Relaxed structures: ZnTa2O6

A uniaxial stress strained ZnTa2O6 along [001]. Positive strain is tensile. The atoms and the rest of the lattice relaxed, so that the only stress is the imposed one.

ZnTa2O6 (P42/mnm), -3% uniaxial strain along [001], relaxed in r2SCAN:
{"group": "P4_2/mnm", "cell": {"a": 4.789, "c": 8.914}, "sites": [["O", "4f", 0.1888, 0.8112, 0.5], ["O", "8j", 0.2058, 0.7942, 0.1751], ["Ta", "4e", 0, 0, 0.3301], ["Zn", "2a", 0, 0, 0]]}

ZnTa2O6 (P42/mnm), -3% uniaxial strain along [001], relaxed in PBEsol:
{"group": "P4_2/mnm", "cell": {"a": 4.793, "c": 8.878}, "sites": [["O", "4f", 0.1892, 0.8108, 0.5], ["O", "8j", 0.2061, 0.7939, 0.1749], ["Ta", "4e", 0, 0, 0.33], ["Zn", "2a", 0, 0, 0]]}

ZnTa2O6 (P42/mnm), -1.5% uniaxial strain along [001], relaxed in r2SCAN:
{"group": "P4_2/mnm", "cell": {"a": 4.764, "c": 9.051}, "sites": [["O", "4f", 0.1889, 0.8111, 0.5], ["O", "8j", 0.205, 0.795, 0.176], ["Ta", "4e", 0, 0, 0.3311], ["Zn", "2a", 0, 0, 0]]}

ZnTa2O6 (P42/mnm), -1.5% uniaxial strain along [001], relaxed in PBEsol:
{"group": "P4_2/mnm", "cell": {"a": 4.767, "c": 9.015}, "sites": [["O", "4f", 0.1894, 0.8106, 0.5], ["O", "8j", 0.2053, 0.7947, 0.1758], ["Ta", "4e", 0, 0, 0.331], ["Zn", "2a", 0, 0, 0]]}

ZnTa2O6 (P42/mnm), +1.5% uniaxial strain along [001], relaxed in r2SCAN:
{"group": "P4_2/mnm", "cell": {"a": 4.714, "c": 9.327}, "sites": [["O", "4f", 0.1893, 0.8107, 0.5], ["O", "8j", 0.2037, 0.7963, 0.178], ["Ta", "4e", 0, 0, 0.3329], ["Zn", "2a", 0, 0, 0]]}

ZnTa2O6 (P42/mnm), +1.5% uniaxial strain along [001], relaxed in PBEsol:
{"group": "P4_2/mnm", "cell": {"a": 4.716, "c": 9.29}, "sites": [["O", "4f", 0.1898, 0.8102, 0.5], ["O", "8j", 0.2038, 0.7962, 0.1778], ["Ta", "4e", 0, 0, 0.3328], ["Zn", "2a", 0, 0, 0]]}

ZnTa2O6 (P42/mnm), +3% uniaxial strain along [001], relaxed in r2SCAN:
{"group": "P4_2/mnm", "cell": {"a": 4.69, "c": 9.465}, "sites": [["O", "4f", 0.1895, 0.8105, 0.5], ["O", "8j", 0.2033, 0.7967, 0.179], ["Ta", "4e", 0, 0, 0.3337], ["Zn", "2a", 0, 0, 0]]}

ZnTa2O6 (P42/mnm), +3% uniaxial strain along [001], relaxed in PBEsol:
{"group": "P4_2/mnm", "cell": {"a": 4.691, "c": 9.427}, "sites": [["O", "4f", 0.19, 0.81, 0.5], ["O", "8j", 0.2033, 0.7967, 0.1788], ["Ta", "4e", 0, 0, 0.3337], ["Zn", "2a", 0, 0, 0]]}

ZnTa2O6 (P42/mnm), +3% uniaxial strain along [001], other dimensions held, relaxed in r2SCAN:
{"group": "P4_2/mnm", "cell": {"a": 4.739, "c": 9.465}, "sites": [["O", "4f", 0.1878, 0.8122, 0.5], ["O", "8j", 0.2041, 0.7959, 0.1798], ["Ta", "4e", 0, 0, 0.333], ["Zn", "2a", 0, 0, 0]]}

ZnTa2O6 (P42/mnm), +3% uniaxial strain along [001], other dimensions held, relaxed in PBEsol:
{"group": "P4_2/mnm", "cell": {"a": 4.742, "c": 9.427}, "sites": [["O", "4f", 0.1882, 0.8118, 0.5], ["O", "8j", 0.2042, 0.7958, 0.1797], ["Ta", "4e", 0, 0, 0.333], ["Zn", "2a", 0, 0, 0]]}
